Relaxed structures: amorphous SiO2/HfO2 with an oxide layer of 75% Gd and 25% P

Each slab has the added oxide between SiO2 below and HfO2 above. Learned potentials melted, quenched and relaxed it. DFT then relaxed only its middle, for up to 12 steps.

A slab (Gd6Hf24O110P2Si24), relaxed in r2SCAN:
166
Lattice="10.5 0 0 0 10.5 0 0 0 31" pbc="T T F"
O 4.485 0.013 5.453
O 4.401 7.62 5.516
O 4.502 2.638 5.999
O 2.312 8.982 6.093
Si 3.951 9.093 6.052
O 3.802 5.15 6.195
Si 5.057 1.201 6.45
O 6.688 1.162 6.615
O 2.048 3.235 6.827
Si 3.596 3.694 6.843
Si 4.222 6.594 6.796
O 0.42 6.954 7.23
Si 1.615 8.083 7.302
O 8.996 0.065 7.502
O 10.227 4.294 7.452
O 5.656 6.439 7.539
O 4.698 9.013 7.515
O 8.428 6.353 7.728
O 2.917 7.122 7.711
Si 7.608 0.792 7.931
Si 0.862 3.185 7.927
O 4.47 0.941 7.967
Si 9.959 5.845 7.969
O 0.477 1.61 8.11
O 0.916 9.347 8.103
Si 10.395 0.1 8.364
O 4.059 3.789 8.391
Si 6.963 6.134 8.431
O 6.933 4.547 8.721
Si 5.059 10.08 8.663
O 8.03 2.126 8.802
O 6.671 10.283 8.83
O 1.39 3.783 9.354
O 10.347 5.922 9.538
Si 7.265 3.282 9.649
O 6.994 6.99 9.814
Si 4.395 3.214 9.86
O 9.869 10.299 9.907
O 5.874 2.562 10.034
O 4.244 9.71 9.995
Si 0.924 4.995 10.312
O 3.329 2.132 10.375
O 4.354 7.116 10.68
O 4.504 4.53 10.781
O 8.103 3.855 10.93
O 2.162 5.826 10.861
Si 4.419 8.649 11.206
Si 9.812 9.383 11.235
Si 7.084 7.565 11.334
Si 3.712 5.791 11.356
O 8.519 8.419 11.441
O 0.709 8.629 11.479
O 0.146 4.433 11.598
O 6.014 8.828 11.582
O 1.28 1.134 11.765
Si 2.754 1.936 11.884
Si 9.229 3.838 12.084
O 3.206 8.747 12.28
O 9.412 2.298 12.472
O 2.44 3.331 12.582
O 6.883 6.587 12.571
O 9.611 10.356 12.578
O 3.735 1.07 12.806
Si 0.057 1.214 12.824
Si 1.672 8.415 12.782
O 3.773 5.766 12.959
O 9.165 4.699 13.461
O 1.336 7.016 13.483
Gd 1.662 4.846 13.839
Gd 7.628 9.694 13.86
O 5.538 9.155 14.13
O 1.398 9.364 14.09
O 0.62 1.438 14.3
Gd 5.534 5.647 14.255
O 6.897 3.873 14.483
Gd 2.795 0.562 14.644
Si 8.362 4.429 14.861
O 7.241 0.705 15.278
O 8.052 5.891 15.543
P 4.994 8.779 15.483
O 3.482 9.02 15.461
O 2.56 6.102 15.569
O 4.58 4.205 15.739
Hf 1.625 7.805 15.691
O 8.082 8.542 15.732
O 9.103 3.366 15.777
O 1.574 3.632 15.76
O 5.267 7.289 15.795
O 10.3 7.17 16.121
Hf 0.081 2.087 16.327
Gd 6.158 2.636 16.28
Si 8.719 7.158 16.376
O 4.273 1.316 16.472
O 9.712 0.29 16.627
O 5.64 9.534 16.644
O 1.911 1.055 16.735
Hf 3.002 4.627 16.872
Hf 7.874 10.386 17.048
P 3.164 1.444 17.548
O 2.16 7.982 17.555
O 7.601 1.652 17.853
O 8.178 7.087 17.928
O 3.159 2.88 18.061
Gd 5.785 7.754 18.056
O 0.141 2.56 18.172
O 4.226 5.816 18.228
O 6.174 3.697 18.285
O 1.65 5.306 18.42
O 3.285 0.463 18.698
O 8.99 4.612 18.679
O 7.111 9.572 18.857
Hf 2.518 6.992 19.187
Hf 7.923 2.949 19.376
Hf 0.395 4.06 19.385
O 4.167 8.349 19.55
Hf 5.283 4.674 19.736
O 6.293 6.59 19.831
Hf 8.385 6.113 19.855
O 1.525 8.321 20.296
Hf 2.723 9.947 20.35
O 9.577 2.781 20.592
O 7.235 4.525 20.553
O 10.267 5.648 20.596
O 6.819 1.809 20.674
Hf 7.238 10.33 20.731
O 3.764 5.797 20.814
O 1.59 3.579 20.941
O 9.097 10.162 21.018
O 4.554 3.301 21.061
Hf 5.035 7.439 21.269
O 1.362 0.627 21.367
O 3.985 0.353 21.568
O 8.917 7.384 21.615
O 6.527 8.7 21.678
O 3.47 8.272 22.057
Hf 0.281 2.455 22.152
Hf 3.018 4.261 22.264
Hf 5.682 2.358 22.529
Hf 10.368 6.047 22.619
O 6.093 6.369 22.625
Hf 10.253 9.547 22.563
O 6.451 0.426 22.75
O 1.906 5.796 22.894
Hf 2.809 0.705 23.129
O 9.999 4.13 23.176
Hf 7.672 7.748 23.211
O 9.958 0.962 23.272
O 2.057 2.633 23.302
O 4.691 4.257 23.404
O 1.524 9.76 23.433
O 7.479 2.837 23.467
O 0.438 7.671 23.681
Hf 2.529 7.829 23.685
O 8.614 9.427 23.828
O 8.735 6.17 23.917
O 4.526 1.447 23.953
Hf 8.247 1.086 24.387
Hf 5.333 5.97 24.427
O 3.646 9.561 24.385
Hf 5.565 10.012 24.367
O 6.131 8.041 24.537
Hf 8.372 4.213 24.602
O 3.579 6.702 24.929
O 6.718 4.971 25.401
O 8.97 2.557 25.506
O 6.805 0.394 25.557

A slab (Gd6Hf24O110P2Si24), relaxed in r2SCAN:
166
Lattice="10.5 0 0 0 10.5 0 0 0 30" pbc="T T F"
O 0.985 2.749 5.436
O 1.237 5.369 5.562
O 4.037 5.784 5.633
O 2.121 0.061 5.809
O 10.129 0.573 5.81
O 2.299 7.861 5.787
O 9.185 4.072 6.018
Si 1.067 1.28 6.145
Si 0.334 4.105 6.133
O 6.572 4.59 6.121
Si 2.515 6.272 6.11
O 8.583 8.67 6.115
O 7.373 2.01 6.197
O 6.233 7.219 6.181
Si 5.492 5.781 6.447
Si 7.741 3.559 6.649
Si 1.964 9.177 6.684
Si 9.562 9.841 6.723
O 6.373 9.893 6.654
Si 7.108 8.425 6.814
Si 7.122 0.737 7.213
O 0.416 9.106 7.235
O 8.574 0.166 7.74
O 1.441 1.63 7.714
O 0.587 4.054 7.733
O 2.531 6.176 7.728
O 5.068 5.57 8.008
O 2.905 9.26 8.011
O 7.752 3.458 8.305
O 3.155 3.699 8.278
Si 1.657 3.068 8.45
O 7.347 8.009 8.373
O 6.284 1.317 8.469
Si 3.575 5.255 8.562
Si 7.251 2.335 9.351
Si 2.4 9.105 9.582
O 0.799 8.896 9.924
O 8.54 1.53 9.976
O 1.173 3.271 10.004
Si 7.267 8.111 9.979
O 3.826 5.401 10.143
O 3.111 7.841 10.297
O 7.979 6.773 10.546
O 8.015 9.478 10.452
O 2.825 10.416 10.472
O 6.43 2.843 10.647
O 5.752 8.291 10.576
O 1.516 5.852 10.964
O 5.711 0.351 11.058
Si 8.559 0.359 11.099
Si 3.015 6.432 11.078
Si 0.848 4.388 11.166
O 9.789 4.892 11.306
Si 0.263 8.949 11.483
Si 9.02 6.298 11.7
O 9.971 10.375 11.693
Si 6.186 1.712 11.799
Si 5.56 9.394 11.774
O 9.983 7.607 11.923
Si 2.705 10.271 12.104
O 7.723 1.163 12.346
O 1.57 9.148 12.432
O 1.531 3.728 12.479
O 3.53 6.458 12.591
O 4.119 9.59 12.604
O 2.335 1.165 12.803
O 5.234 2.174 12.942
O 6.562 9.037 12.964
O 8.199 5.957 13.055
Si 1.532 2.431 13.469
O 0.009 2.191 13.847
Si 3.787 6.241 14.187
O 5.126 5.255 14.291
Gd 8.609 1.8 14.597
Hf 7.147 5.481 14.593
O 2.429 2.784 14.81
O 7.14 3.53 14.776
Gd 5.467 9.012 14.815
Gd 5.007 2.785 14.945
O 3.9 7.641 14.935
O 2.579 5.486 14.969
O 9.528 10.329 15.112
O 5.67 0.683 15.58
O 6.629 7.105 15.609
O 9.092 7.91 15.792
P 9.563 9.291 16.182
Hf 2.16 4.171 16.262
O 0.051 3.852 16.38
O 8.503 5.44 16.451
O 7.857 1.835 16.806
O 3.919 3.453 16.852
P 9.88 5.086 17.039
O 0.377 9.21 16.982
O 0.446 6.164 17.104
O 5.883 8.97 17.144
Hf 6.655 0.395 17.292
Hf 7.51 7.639 17.3
O 8.428 9.638 17.264
O 5.575 1.605 18.534
O 2.162 4.335 18.478
O 9.56 4.582 18.498
O 6.207 6.793 18.625
Hf 0.605 7.946 18.584
O 2.418 7.126 18.672
O 9.171 7.326 18.714
Gd 4.412 8.093 18.708
O 2.292 1.799 18.781
O 9.594 1.89 18.845
Gd 7.655 3.073 18.751
O 5.757 4.203 18.779
Hf 4.036 3.17 18.884
Hf 0.649 3.017 19.27
O 7.07 10.026 19.354
O 0.879 9.685 19.652
O 4.054 9.904 19.874
Gd 9.216 0.215 20.114
Hf 2.32 5.714 20.233
Hf 2.342 0.466 20.266
Hf 5.747 0.596 20.329
Hf 5.941 5.611 20.267
Hf 9.212 5.923 20.313
O 3.936 4.536 20.385
O 7.735 4.58 20.388
O 0.602 4.536 20.556
O 0.568 7.074 20.584
O 7.464 1.743 20.705
O 4.069 1.849 20.719
O 4.2 7.011 20.679
O 0.715 1.707 20.81
O 7.595 7.027 20.848
O 2.339 0.605 22.38
O 5.848 0.608 22.377
O 9.349 0.608 22.373
O 2.337 5.857 22.381
O 5.846 5.861 22.377
O 9.344 5.861 22.384
O 2.342 3.129 22.579
O 5.844 3.133 22.57
O 9.343 3.135 22.571
O 2.352 8.382 22.576
O 5.851 8.385 22.568
O 9.354 8.383 22.576
Hf 0.59 2.015 22.862
Hf 4.094 2.017 22.865
Hf 7.596 2.017 22.858
Hf 0.6 7.265 22.87
Hf 4.101 7.268 22.863
Hf 7.6 7.268 22.864
Hf 2.342 4.6 23.965
Hf 5.846 4.602 23.959
Hf 9.343 4.601 23.964
Hf 5.853 9.85 23.96
Hf 2.352 9.85 23.965
Hf 9.354 9.853 23.96
O 0.595 0.639 24.334
O 4.097 0.641 24.333
O 7.605 0.641 24.328
O 0.595 5.89 24.341
O 4.093 5.892 24.331
O 7.591 5.893 24.337
O 0.589 3.448 24.391
O 4.096 3.452 24.39
O 7.592 3.451 24.387
O 0.605 8.698 24.397
O 4.107 8.7 24.391
O 7.6 8.701 24.389

A slab (Gd6Hf24O110P2Si24), relaxed in r2SCAN:
166
Lattice="10.5 0 0 0 10.5 0 0 0 30" pbc="T T F"
O 5.09 1.649 5.509
O 2.459 2.173 5.525
O 3.092 10.142 5.492
O 7.808 2.2 5.774
O 2.63 7.328 5.799
Si 3.602 1.123 5.995
O 6.095 4.151 6.036
O 10.441 2.784 6.089
Si 6.279 2.517 6.226
O 2.141 4.635 6.183
O 0.182 6.115 6.245
O 9.418 0.23 6.253
Si 3.26 8.761 6.342
Si 1.507 3.139 6.422
Si 9.194 1.832 6.551
Si 1.749 6.162 6.575
O 4.846 8.746 6.566
O 8.343 5.433 6.682
O 9.32 8.074 6.809
Si 6.777 5.261 7.026
O 6.265 6.781 6.981
O 7.219 9.412 7.104
Si 9.443 6.507 7.181
Si 8.832 9.543 7.205
Si 6.088 8.315 7.472
O 3.617 1.126 7.625
O 6.202 2.205 7.825
O 2.619 8.9 7.82
O 1.699 2.822 8.017
O 8.988 1.961 8.176
O 1.749 6.509 8.182
O 6.53 4.688 8.526
Si 3.077 2.262 8.653
O 9.324 9.931 8.704
O 4.138 3.494 8.753
O 9.465 6.393 8.812
Si 5.746 3.326 8.903
Si 2.61 7.685 8.894
O 5.972 8.357 9.104
O 3.969 6.852 9.208
Si 8.956 0.842 9.405
O 7.551 0.637 10.166
O 1.999 8.452 10.163
O 2.88 2.037 10.252
Si 9.046 6.302 10.339
O 10.172 1.196 10.398
O 6.328 3.015 10.428
O 8.346 4.891 10.596
Si 6.382 7.718 10.555
O 7.975 7.464 10.658
Si 4.011 6.151 10.758
O 3.218 4.723 10.89
O 5.638 6.297 10.92
Si 2.463 3.289 11.297
O 0.823 3.397 11.267
O 10.326 6.574 11.305
Si 7.553 3.738 11.366
Gd 6.01 0.506 11.562
Si 10.265 2.176 11.69
Si 2.523 8.58 11.706
O 8.707 2.717 11.844
O 3.395 7.205 11.822
O 6.173 8.806 11.757
O 3.229 9.954 12.121
O 6.738 4.245 12.625
O 1.115 8.323 12.554
O 2.873 2.802 12.771
P 0.187 7.083 12.757
O 0.3 1.382 12.963
O 7.119 0.345 13.415
O 0.897 5.972 13.449
O 9.411 7.622 13.389
O 4.265 5.005 13.575
Gd 7.496 8.679 13.669
Gd 2.208 0.829 13.786
Si 5.741 4.523 13.874
Gd 2.376 4.499 14.447
O 6.424 5.851 14.599
O 4.366 7.7 14.606
O 5.723 3.111 14.69
O 2.391 9.324 14.851
O 8.72 2.793 14.958
Hf 7.099 1.651 15.154
O 2.436 2.231 15.516
Si 5.547 6.884 15.51
P 3.208 8.276 15.542
O 5.324 0.617 15.59
O 6.624 8.141 15.641
O 0.432 4.082 15.751
O 2.43 7.02 15.952
Si 9.455 3.571 16.15
O 7.861 10.47 16.386
O 3.189 4.285 16.695
O 3.994 8.907 16.721
Gd 4.575 2.3 16.87
O 4.93 6.326 16.85
O 6.869 2.499 16.979
Hf 5.861 9.699 16.966
O 8.642 4.582 17.097
Hf 1.577 3.123 17.211
O 9.944 2.294 17.304
Hf 9.129 0.428 17.864
Hf 3.039 6.15 17.853
O 5.438 0.649 18.236
O 2.484 1.657 18.208
O 1.495 4.784 18.428
O 2.089 7.768 18.537
O 6.384 8.398 18.508
O 10.005 9.444 18.647
Hf 7.876 3.298 18.656
O 6.494 4.729 18.72
Gd 7.873 6.544 18.804
O 7.951 1.249 19.142
O 4.112 5.955 19.519
O 9.88 6.758 19.617
O 9.255 4.19 19.681
O 4.417 2.661 19.922
Hf 0.787 8.275 19.874
Hf 5.97 1.151 20.141
Hf 2.7 1.296 20.149
Hf 0.488 4.951 20.191
Hf 5.278 4.571 20.266
Hf 5.432 8.522 20.284
O 4.313 10.28 20.334
O 1.667 3.01 20.646
O 6.829 3.024 20.606
O 6.596 6.633 20.633
O 1.643 10.101 20.585
O 6.816 9.871 20.707
O 1.606 6.539 20.763
O 0.348 1.287 22.294
O 5.598 1.282 22.305
O 0.344 4.783 22.294
O 5.594 4.777 22.307
O 0.346 8.285 22.296
O 5.595 8.273 22.307
O 2.878 1.282 22.489
O 8.126 1.28 22.499
O 2.873 4.786 22.492
O 8.12 4.777 22.507
O 2.875 8.284 22.491
O 8.124 8.279 22.502
Hf 1.76 3.033 22.773
Hf 7.009 3.027 22.794
Hf 1.759 6.534 22.775
Hf 7.009 6.528 22.794
Hf 1.76 10.034 22.775
Hf 7.012 10.029 22.789
Hf 4.344 1.28 23.886
Hf 9.601 1.281 23.884
Hf 4.342 4.781 23.888
Hf 9.601 4.778 23.886
Hf 4.343 8.28 23.888
Hf 9.599 8.28 23.885
O 0.396 3.033 24.251
O 3.197 3.033 24.302
O 5.639 3.027 24.266
O 8.454 3.027 24.319
O 0.395 6.532 24.252
O 3.197 6.535 24.307
O 5.64 6.526 24.266
O 8.455 6.532 24.316
O 0.394 10.036 24.25
O 3.196 10.032 24.31
O 5.639 10.03 24.257
O 8.453 10.032 24.316

A slab (Gd6Hf24O110P2Si24), relaxed in r2SCAN:
166
Lattice="10.5 0 0 0 10.5 0 0 0 29" pbc="T T F"
O 4.387 8.602 5.003
O 2.157 7.042 5.143
O 7.006 9.18 5.168
O 1.742 9.541 5.221
O 4.971 0.527 5.413
O 9.665 8.575 5.43
Si 2.89 8.423 5.578
Si 5.517 9.542 5.719
O 10.315 5.756 5.822
O 5.868 2.868 5.857
O 2.182 4.626 5.882
O 7.888 6.806 5.926
O 10.125 0.453 5.95
O 8.047 4.34 6.027
Si 8.16 8.385 6.001
Si 0.329 9.527 6.04
Si 1.388 6 6.12
O 3.144 2.26 6.165
Si 4.702 1.822 6.324
O 0.4 2.81 6.341
Si 8.85 5.644 6.491
Si 1.938 3.24 6.645
Si 7.188 3.207 6.749
Si 9.874 1.693 6.922
O 8.286 2.009 6.905
O 3.113 8.473 7.195
O 5.635 9.435 7.333
O 8.072 8.752 7.596
O 0.643 9.047 7.578
O 1.496 6.551 7.651
O 4.987 1.571 7.917
O 8.966 5.626 8.114
Si 1.843 8.073 8.119
O 1.97 3.516 8.23
O 6.578 3.609 8.219
O 10.328 1.296 8.407
Si 6.776 9.222 8.46
Si 5.382 2.793 8.936
O 7.02 0.038 9.33
O 4.275 3.864 9.337
O 10.297 3.795 9.518
O 6.328 8.073 9.518
Si 9.404 5.176 9.616
O 8.328 2.223 9.689
Si 9.937 2.233 9.716
Si 2.668 3.768 9.677
O 1.972 7.94 9.69
O 2.349 5.279 10.19
O 10.408 6.327 10.22
Si 7.255 1.235 10.336
O 5.915 2.202 10.387
Si 1.463 6.568 10.421
O 8.224 4.96 10.638
O 2.42 2.679 10.795
Si 5.853 7.846 11.068
O 10.306 1.667 11.213
O 4.265 8.229 11.17
O 5.993 6.345 11.589
O 7.776 0.933 11.81
Gd 6.651 4.383 11.846
O 2.321 9.928 11.808
O 1.865 7.153 11.925
O 6.624 8.986 11.954
Si 3 8.553 12.062
Si 9.199 1.428 12.478
Gd 2.13 1.422 12.58
O 8.809 2.914 13.067
O 9.823 0.334 13.386
Si 1.814 6.948 13.636
O 3.071 8.059 13.65
Si 6.682 9.141 13.58
O 4.111 1.434 13.772
O 7.097 4.547 14.014
O 6.232 0.159 14.085
O 0.456 7.561 14.142
O 5.761 7.958 14.172
O 8.125 8.742 14.183
O 1.058 2.439 14.319
O 2.14 5.569 14.306
Si 8.52 3.794 14.448
O 1.589 0.024 14.692
O 9.416 5.111 14.725
P 4.967 0.775 14.84
Gd 10.087 9.347 15.046
Gd 7.583 6.689 15.058
P 1.174 1.333 15.357
O 4.325 10.124 15.579
O 8.572 2.891 15.767
Gd 4.172 7.97 15.771
O 5.467 1.789 15.901
Gd 0.617 5.749 16.005
O 10.332 1.022 16.093
O 9.359 7.398 16.318
O 2.251 1.738 16.369
O 6.051 6.936 16.589
O 2.112 7.354 16.577
Hf 9.058 2.011 17.515
O 7.5 0.843 17.627
O 1.09 4.154 17.722
Hf 5.884 2.195 17.858
O 0.16 9.359 17.949
O 4.128 3.253 18.1
O 7.494 3.382 18.058
O 4.135 8.668 18.098
O 7.463 8.778 18.138
Hf 2.212 2.448 18.203
O 4.081 6.193 18.178
Hf 9.298 7.826 18.268
O 0.349 1.76 18.506
Hf 5.957 7.32 18.522
Hf 2.428 7.362 18.532
O 0.36 6.553 18.606
O 7.943 6.307 18.691
O 5.538 0.731 19.207
O 2.493 0.716 19.259
Hf 7.426 10.198 19.513
Hf 0.694 4.825 19.611
Hf 4.114 4.752 19.599
Hf 3.998 9.96 19.634
Hf 0.36 10.454 19.56
O 9.023 0.86 19.655
Hf 7.473 4.635 19.657
O 5.805 5.881 19.916
O 9.368 3.944 20.017
O 2.394 5.925 19.96
O 2.279 8.77 20.045
O 5.811 3.402 20.056
O 2.267 3.458 20.057
O 5.79 8.781 20.115
O 9.283 8.842 20.101
O 0.545 4.703 21.721
O 4.045 4.704 21.723
O 7.547 4.701 21.722
O 4.052 9.949 21.718
O 0.553 9.954 21.717
O 7.547 9.953 21.72
O 0.546 2.178 21.915
O 4.048 2.176 21.909
O 7.544 2.175 21.913
O 0.542 7.427 21.916
O 4.046 7.424 21.919
O 7.55 7.423 21.91
Hf 2.297 3.293 22.201
Hf 5.795 3.295 22.203
Hf 9.294 3.293 22.204
Hf 2.295 8.54 22.201
Hf 5.799 8.541 22.202
Hf 9.296 8.543 22.201
Hf 0.548 0.705 23.302
Hf 4.049 0.705 23.3
Hf 7.545 0.707 23.304
Hf 0.541 5.955 23.307
Hf 4.043 5.955 23.308
Hf 7.546 5.957 23.305
O 2.3 1.851 23.725
O 5.794 1.856 23.731
O 9.294 1.856 23.731
O 2.294 4.659 23.677
O 5.793 4.663 23.678
O 9.294 4.663 23.677
O 2.29 7.102 23.731
O 5.799 7.104 23.729
O 9.292 7.107 23.736
O 2.3 9.909 23.672
O 5.8 9.912 23.675
O 9.3 9.916 23.669

A slab (Gd6Hf24O110P2Si24), relaxed in r2SCAN:
166
Lattice="10.5 0 0 0 10.5 0 0 0 29" pbc="T T F"
O 1.002 2.716 5.047
O 2.104 0.169 5.11
O 2.278 7.878 5.069
O 9.487 4.816 5.165
O 1.642 5.239 5.176
O 3.65 2.209 5.313
O 10.461 9.365 5.372
Si 0.465 4.179 5.59
Si 2.14 1.703 5.662
Si 1.547 9.244 5.651
O 7.857 9.764 5.718
O 6.905 5.936 5.813
O 4.192 6.049 5.755
Si 2.596 6.413 5.774
O 9.032 7.354 5.755
O 5.622 3.816 5.912
Si 8.516 5.862 6.026
O 6.033 1.217 6.084
Si 9.152 8.893 6.184
Si 4.952 2.414 6.26
Si 5.515 5.344 6.427
Si 6.982 0.121 6.786
O 0.287 3.91 7.18
O 2.01 1.713 7.298
O 2.138 6.531 7.329
O 1.738 9.137 7.255
O 8.753 5.523 7.59
O 6.092 9.52 7.616
O 8.085 0.843 7.77
O 4.447 2.524 7.811
O 9.304 9.105 7.819
O 5.449 5.414 8.063
O 3.814 0.083 8.178
Si 2.284 7.912 8.151
Si 3.244 1.565 8.34
Si 9.769 4.477 8.28
O 3.886 8.082 8.4
Si 4.805 9.402 8.587
Si 8.789 10.323 8.841
O 8.945 3.334 9.049
O 0.209 5.234 9.338
O 1.571 7.882 9.576
Si 5.524 5.188 9.692
O 2.733 2.06 9.751
O 9.994 0.203 9.88
O 7.503 10.27 9.907
O 4.257 4.278 10.151
O 6.939 4.516 10.212
O 5.088 9.259 10.201
O 5.393 6.628 10.432
Si 8.276 3.624 10.504
Si 3.187 3.23 10.779
Si 0.47 4.95 10.9
O 7.964 2.156 11.093
O 1.799 4.026 11.108
Si 1.576 7.774 11.212
Si 4.847 7.968 11.187
Si 7.475 0.636 11.294
O 9.494 4.329 11.411
O 0.806 6.384 11.533
Si 10.212 10.365 11.486
O 3.216 7.759 11.575
O 0.622 9.056 11.574
O 3.95 2.32 11.88
O 8.635 10.232 12.104
O 6.144 0.752 12.223
O 0.279 1.061 12.376
O 5.502 8.108 12.662
Si 5.225 2.028 12.836
O 6.08 3.403 12.914
O 1.766 2.733 13.354
O 1.622 7.71 13.517
Si 0.514 1.738 13.849
O 3.496 4.608 13.803
O 9.762 6.84 13.974
Gd 3.821 7.221 14.034
Gd 7.848 8.989 14.091
P 2.159 3.967 14.204
O 1.037 4.952 14.179
O 10.123 9.193 14.214
P 0.363 7.824 14.345
O 4.763 1.802 14.385
O 9.782 2.596 14.47
Hf 5.553 4.118 14.716
Gd 9.431 4.835 14.945
O 1.121 0.738 14.973
O 5.623 6.08 15.003
O 3.511 8.972 15.297
O 7.37 3.848 15.433
O 8.378 0.023 15.522
O 2.272 3.291 15.587
O 7.876 7.6 15.664
O 0.766 7.9 15.851
Gd 3.196 0.852 15.996
Hf 10.345 9.94 16.306
Gd 8.224 2.002 16.379
O 2.788 6.146 16.366
O 4.649 3.86 16.505
Hf 6.563 6.806 16.783
Hf 2.761 8.171 16.96
O 9.928 4.618 17.06
Hf 2.731 4.348 17.249
O 4.841 7.613 17.22
O 1.651 9.942 17.247
O 10.044 1.186 17.407
O 6.157 1.81 17.561
O 9.575 8.896 17.798
O 2.731 2.17 17.91
O 7.065 5.266 17.895
O 3.975 9.862 17.886
Hf 5.824 3.794 18.148
O 7.011 8.084 18.552
O 8.175 2.629 18.825
O 4.063 4.689 18.766
O 1.579 5.22 18.776
Hf 10.12 4.955 18.943
O 2.953 7.684 19.035
Hf 5.033 8.488 19.029
Gd 2.568 0.48 19.221
Hf 9.774 1.465 19.336
Hf 8.75 8.533 19.438
Hf 6.672 1.303 19.457
O 8.278 0.059 19.664
O 9.811 6.77 19.782
O 0.09 3.247 19.927
O 5.649 2.995 19.956
Hf 3.164 5.93 19.95
O 5.396 10.31 19.961
O 0.455 10.458 19.956
O 5.042 6.746 20.07
O 6.944 1.547 21.568
O 1.697 1.551 21.58
O 1.7 5.048 21.587
O 6.947 5.053 21.57
O 1.697 8.543 21.58
O 6.945 8.545 21.575
O 4.417 1.539 21.768
O 9.672 1.549 21.77
O 4.422 5.042 21.777
O 9.674 5.046 21.774
O 4.421 8.54 21.774
O 9.672 8.547 21.768
Hf 0.29 3.297 22.068
Hf 5.533 3.291 22.052
Hf 0.291 6.797 22.065
Hf 5.539 6.792 22.062
Hf 0.288 10.296 22.059
Hf 5.534 10.292 22.057
Hf 2.953 1.538 23.165
Hf 8.2 1.546 23.154
Hf 2.956 5.039 23.17
Hf 8.2 5.046 23.157
Hf 2.953 8.538 23.165
Hf 8.203 8.546 23.157
O 1.661 3.291 23.543
O 6.908 3.298 23.519
O 1.661 6.798 23.542
O 6.91 6.797 23.536
O 1.661 10.296 23.531
O 6.909 10.302 23.526
O 4.104 3.286 23.587
O 9.348 3.295 23.589
O 4.104 6.788 23.592
O 9.35 6.798 23.583
O 4.104 10.288 23.59
O 9.35 10.296 23.582
